Relaxed surfaces of Cs2AuH2 (I4/mmm)

Miller indices refer to the conventional cell with roughly a = 6.3 Å, c = 8.9 Å. A slab's termination, or an adsorbate's site, needn't be the most stable one. Unless it was free, the lattice is the bulk crystal's, which may come from another functional.

A (101) slab (3 Au, 6 Cs and 6 H atoms), relaxed in r2SCAN+rVV10:
15
Lattice="6.1681 0 0 3.084 5.3794 0 0 0 29.0144" pbc="T T F"
Cs 3.084 5.302 7.967
H 3.084 0.446 8.506
Au 3.084 1.797 9.434
H 3.084 3.176 10.333
Cs 6.168 3.626 10.731
Cs 3.084 1.88 13.214
H 6.168 2.323 13.592
Au 6.168 3.686 14.507
H 6.168 5.05 15.423
Cs 6.168 0.113 15.801
Cs 6.168 3.746 18.283
H 3.084 4.196 18.681
Au 6.168 0.196 19.58
H 6.168 1.548 20.508
Cs 3.084 2.071 21.047

A (213) slab (6 Au, 12 Cs and 12 H atoms), relaxed in r2SCAN+rVV10:
30
Lattice="6.2007 0 0 3.0678 13.4468 0 0 0 28.6846" pbc="T T F"
H 1.076 1.595 8.37
Cs 3.089 3.891 8.715
Au 6.079 1.769 9.469
Cs 6.138 12.972 9.572
H 4.83 1.932 10.534
H 4.213 6.061 10.466
Cs 6.211 8.394 10.523
Au 2.993 6.349 11.521
H 7.289 11.109 11.911
Cs 6.067 4.289 12.148
H 1.768 6.666 12.57
Cs 6.09 0.096 12.811
Au 6.138 11.383 13.051
Cs 3.011 9.28 13.676
H 4.992 11.659 14.194
H 0.948 2.547 14.491
Cs 2.929 4.926 15.009
Au 6.003 2.823 15.634
Cs 2.983 0.664 15.874
H 4.172 7.54 16.114
Cs 6.074 9.917 16.537
H 4.852 3.097 16.773
Au 2.947 7.857 17.164
Cs 5.93 5.812 18.162
H 7.929 8.145 18.219
H 7.311 12.274 18.15
Cs 6.003 1.234 19.112
Au 6.062 12.438 19.215
Cs 2.851 10.316 19.97
H 4.864 12.611 20.315

A (301) slab (6 Au, 12 Cs and 12 H atoms), relaxed in r2SCAN+rVV10 with the first 10 atoms held:
30
Lattice="6.1681 0 0 3.084 13.5775 0 0 0 27.3926" pbc="T T F"
Cs 6.168 10.03 12.195
H 3.084 10.576 12.322
Au 3.084 12.176 12.695
H 6.168 0.199 13.068
Cs 3.084 0.745 13.196
Cs 3.084 5.037 14.197
H 6.168 5.584 14.324
Au 6.168 7.184 14.697
H 6.168 8.784 15.071
Cs 3.084 9.33 15.198
Cs 3.084 5.973 8.011
H 6.168 6.646 8.295
Au 6.168 8.22 8.77
Cs 3.084 10.461 9.062
H 6.168 9.807 9.183
Cs 6.168 1.481 10.067
H 3.084 2.009 10.41
Au 3.084 3.605 10.767
H 3.084 5.225 11.069
Cs 6.168 5.719 11.284
Cs 6.168 0.063 16.108
H 3.084 0.557 16.323
Au 3.084 2.177 16.625
H 3.084 3.774 16.982
Cs 6.168 4.302 17.325
H 3.084 9.553 18.21
Cs 6.168 8.899 18.331
Au 3.084 11.14 18.623
H 3.084 12.715 19.098
Cs 6.168 13.387 19.381

A (112) slab (5 Au, 10 Cs and 10 H atoms), relaxed in r2SCAN+rVV10:
25
Lattice="6.2007 0 0 0 8.723 0 0 0 31.0921" pbc="T T F"
H 1.034 0 8.355
Cs 3.095 2.135 9.217
Cs 3.095 6.588 9.217
Au 6.087 0 9.517
H 4.884 0 10.647
H 4.187 4.362 11.173
Au 3.05 4.362 12.357
Cs 6.113 2.203 12.473
Cs 6.113 6.52 12.473
H 1.917 4.362 13.544
H 1.065 0 14.419
Au 6.071 0 15.546
Cs 2.97 2.205 15.546
Cs 2.97 6.518 15.546
H 4.876 0 16.673
H 4.024 4.362 17.548
Cs 6.028 2.203 18.619
Cs 6.028 6.52 18.619
Au 2.891 4.362 18.735
H 1.753 4.362 19.919
H 1.057 0 20.445
Au 6.054 0 21.575
Cs 2.846 2.135 21.875
Cs 2.846 6.588 21.875
H 4.907 0 22.737

A (100) slab (5 Au, 10 Cs and 10 H atoms), relaxed in r2SCAN+rVV10:
25
Lattice="6.1681 0 0 0 8.8151 0 0 0 28.7162" pbc="T T F"
Cs 3.084 2.155 8.091
Cs 3.084 6.66 8.091
Au 0 0 8.397
H 0 1.641 8.355
H 0 7.174 8.355
H 3.084 2.763 11.183
Au 3.084 4.408 11.182
H 3.084 6.052 11.183
Cs 0 2.242 11.329
Cs 0 6.573 11.329
Au 0 0 14.358
H 0 1.641 14.358
Cs 3.084 2.214 14.358
Cs 3.084 6.601 14.358
H 0 7.174 14.358
Cs 0 2.242 17.387
Cs 0 6.573 17.387
H 3.084 2.763 17.534
Au 3.084 4.408 17.534
H 3.084 6.052 17.534
Au 0 0 20.319
H 0 1.641 20.361
H 0 7.174 20.361
Cs 3.084 2.155 20.625
Cs 3.084 6.66 20.625

A (110) slab (4 Au, 8 Cs and 8 H atoms), relaxed in r2SCAN+rVV10:
20
Lattice="6.2007 0 0 0.0651 6.2004 0 0 0 33.826" pbc="T T F"
Cs 0.033 3.1 8.281
Au 0 0 10.481
H 1.061 1.252 10.459
H 5.205 4.949 10.459
Cs 3.1 0 12.386
Cs 0.033 3.1 12.674
H 2.01 1.902 14.722
Au 3.133 3.1 14.725
H 4.256 4.298 14.722
Cs 3.1 0 16.891
Cs 0.033 3.1 16.935
Au 0 0 19.101
H 1.123 1.198 19.104
H 5.142 5.002 19.104
Cs 3.1 0 21.152
Cs 0.033 3.1 21.44
Au 3.133 3.1 23.345
H 2.072 1.849 23.367
H 4.194 4.352 23.367
Cs 3.1 0 25.545

A (211) slab (6 Au, 12 Cs and 12 H atoms), relaxed in r2SCAN+rVV10 with the first 13 atoms held:
30
Lattice="6.2007 0 0 -3.0027 10.2725 0 0 0 32.008" pbc="T T F"
Cs 3.165 10.243 13.288
H 1.168 4.75 13.455
Au 0 3.704 13.946
H 5.033 2.657 14.436
Cs 0.033 7.436 14.604
Cs 3.1 4.63 15.92
H -1.9 9.409 16.088
Au 3.133 8.362 16.578
H 1.965 7.316 17.069
Cs -0.033 1.823 17.237
Cs 0.033 9.288 18.553
H 4.236 3.795 18.72
Au 3.068 2.749 19.211
H 4.242 6.338 8.442
Au 3.209 5.139 8.878
Cs 3.306 8.995 9.149
H 2.193 3.906 9.241
Cs 0.098 5.669 10.594
H 4.246 0.154 10.833
Au 0.088 9.364 11.311
H -1.101 8.318 11.749
Cs 3.144 2.83 11.89
H 1.915 1.695 19.716
Cs 3.055 6.494 19.789
Cs -0.082 3.671 21.191
H 1.176 8.327 21.426
Au -0.067 7.313 21.779
H -1.283 6.287 22.168
Cs 2.876 0.624 22.618
Cs 2.818 7.139 24.082

A (103) slab (6 Au, 12 Cs and 12 H atoms), relaxed in r2SCAN+rVV10 with the first 15 atoms held:
30
Lattice="6.1681 0 0 3.084 10.2483 0 0 0 33.1165" pbc="T T F"
Cs 6.168 1.955 12.989
H 3.084 2.196 13.495
H 3.084 9.178 13.809
Cs 6.168 9.419 14.316
Au 3.084 2.902 14.979
Cs 3.084 6.634 15.642
H 6.168 6.876 16.148
H 3.084 3.609 16.462
Cs 6.168 3.85 16.968
Au 6.168 7.582 17.631
Cs 3.084 1.066 18.295
H 6.168 1.307 18.801
H 6.168 8.289 19.115
Cs 3.084 8.53 19.621
Au 6.168 2.014 20.284
H 6.168 3.633 8.991
Cs 6.168 7.954 10.165
Au 6.168 4.433 10.399
H 3.084 7.889 10.788
Cs 3.084 4.873 11.795
H 6.168 5.254 11.854
Au 3.084 8.526 12.303
Cs 6.168 5.764 20.878
H 3.084 6.084 21.449
H 6.168 2.706 21.775
Cs 3.084 3.023 22.304
Au 3.084 6.556 23.024
Cs 3.084 10.153 23.675
H 3.084 6.994 24.606
Cs 6.168 6.355 25.222

A (310) slab (6 Au, 12 Cs and 12 H atoms), relaxed in r2SCAN+rVV10:
30
Lattice="8.8151 0 0 -4.4075 9.7526 0 0 0 28.0831" pbc="T T F"
Cs 2.746 3.413 8.218
H -1.104 5.775 9.27
Au 0.51 5.962 9.439
H 2.149 6.124 9.54
Cs 2.438 9.129 9.903
Cs -1.897 8.664 10.156
H 2.684 1.996 11.106
Au 4.327 1.975 11.199
H 5.962 1.962 11.235
Cs -2.073 4.792 11.991
Cs 2.299 4.866 12.317
H 2.872 7.927 12.797
Au 4.506 7.824 12.934
H -2.674 7.724 13.069
Cs 2.165 0.968 14.023
Cs 6.65 0.982 14.06
H -1.734 3.979 15.014
Au -0.098 3.879 15.149
H 1.536 3.776 15.286
Cs 2.109 6.837 15.766
Cs -2.334 6.912 16.093
H -1.555 9.741 16.848
Au 0.08 9.728 16.884
H 1.724 9.707 16.977
Cs 6.305 3.039 17.927
Cs 1.97 2.575 18.18
H 2.258 5.579 18.543
Au 3.897 5.741 18.644
H 5.512 5.928 18.814
Cs 1.662 8.29 19.865

A (111) slab (6 Au, 12 Cs and 12 H atoms), relaxed in r2SCAN+rVV10:
30
Lattice="8.723 0 0 4.3615 9.835 0 0 0 28.1075" pbc="T T F"
Cs 2.413 4.345 8.107
H 0.396 0.368 8.526
Au 9.071 1.778 9.353
Cs 6.677 8.422 9.959
H 8.996 3.243 10.094
Cs 11.038 9.012 10.066
H 4.227 4.493 10.487
Au 4.257 5.978 11.177
Cs 6.601 3.149 11.936
H 4.335 7.474 11.857
Cs 2.25 2.984 12.283
H 8.736 8.402 12.296
Au 4.457 0.039 13.022
H 4.558 1.505 13.756
Cs 10.904 6.957 14.039
Cs 6.542 6.992 14.069
H 8.526 2.61 14.352
Au 8.627 4.076 15.086
Cs 2.111 1.13 15.824
H 8.71 5.547 15.811
Cs 6.484 0.966 16.171
H 4.388 6.476 16.251
Au 4.466 7.972 16.93
H 4.496 9.457 17.621
H 4.089 0.872 18.013
Cs 6.408 4.938 18.041
Cs 10.769 5.527 18.149
Au 4.014 2.337 18.754
H 3.965 3.746 19.582
Cs 6.31 9.605 20

A (001) slab (4 Au, 8 Cs and 8 H atoms), relaxed in r2SCAN+rVV10 with the first 12 atoms held:
20
Lattice="6.1681 0 0 0 6.1681 0 0 0 34.0101" pbc="T T F"
Cs 3.084 0 12.598
Cs 0 3.084 12.598
H 3.084 3.084 13.158
Au 3.084 3.084 14.801
H 3.084 3.084 16.444
Cs 3.084 0 17.005
Cs 0 3.084 17.005
H 0 0 17.566
Au 0 0 19.209
H 0 0 20.852
Cs 3.084 0 21.413
Cs 0 3.084 21.413
Cs 0 3.084 8.359
H 0 0 8.906
Au 0 0 10.54
H 0 0 12.188
H 3.084 3.084 21.822
Au 3.084 3.084 23.47
H 3.084 3.084 25.104
Cs 3.084 0 25.652

A (114) slab (6 Au, 12 Cs and 12 H atoms), relaxed in r2SCAN+rVV10 with the first 12 atoms held:
30
Lattice="8.723 0 0 4.3615 9.7733 0 0 0 29.1475" pbc="T T F"
Cs 2.181 3.023 12.607
Cs 6.542 3.023 12.607
H 4.362 0.824 13.09
Au 4.362 5.963 13.59
H 8.723 1.329 14.091
Cs 6.542 8.903 14.574
Cs 10.904 8.903 14.574
H 4.362 6.704 15.057
Au 8.723 2.07 15.557
H 8.723 7.21 16.058
Cs 6.542 5.011 16.541
Cs 10.904 5.011 16.541
H 8.723 3.645 8.208
Cs 2.221 1.485 8.603
Cs 6.502 1.485 8.603
Au 8.723 4.13 9.771
H 8.723 9.26 10.082
Cs 6.565 6.898 10.537
Cs 10.881 6.898 10.537
H 8.723 4.698 11.317
Au 4.362 0.156 11.582
H 4.362 5.225 12.123
H 8.723 2.775 17.047
H 4.362 2.535 17.075
Au 8.723 7.897 17.547
Cs 2.104 0.77 18.572
Cs 6.619 0.77 18.572
Au 4.362 3.263 18.58
H 8.723 8.539 19.053
H 4.362 3.971 20.037

A (210) slab (8 Au, 16 Cs and 16 H atoms), relaxed in r2SCAN+rVV10:
40
Lattice="8.8151 0 0 0 13.7923 0 0 0 26.0346" pbc="T T F"
Cs 2.233 3.239 8.137
Cs 6.582 3.239 8.137
H 2.768 9.714 8.406
Au 4.408 9.729 8.444
H 6.047 9.714 8.406
Cs 2.245 12.506 9.387
Cs 6.571 12.506 9.387
Au 0 5.433 10.039
H 1.638 5.453 10.012
H 7.177 5.453 10.012
H 2.766 1.567 10.743
Au 4.408 1.568 10.743
H 6.049 1.567 10.743
Cs 2.23 8.229 10.962
Cs 6.585 8.229 10.962
Au 0 11.054 12.18
H 1.644 11.053 12.177
H 7.171 11.053 12.177
Cs 2.24 4.066 12.597
Cs 6.575 4.066 12.597
Cs 2.168 0.072 13.438
Cs 6.647 0.072 13.438
H 2.764 6.877 13.858
Au 4.408 6.876 13.855
H 6.051 6.877 13.858
Cs 2.177 9.701 15.073
Cs 6.638 9.701 15.073
Au 0 2.569 15.291
H 1.642 2.571 15.291
H 7.173 2.571 15.291
H 2.769 12.477 16.022
Au 4.408 12.497 15.996
H 6.046 12.477 16.022
Cs 2.163 5.424 16.647
Cs 6.652 5.424 16.647
Au 0 8.201 17.59
H 1.639 8.216 17.628
H 7.176 8.216 17.628
Cs 2.175 0.898 17.897
Cs 6.64 0.898 17.897
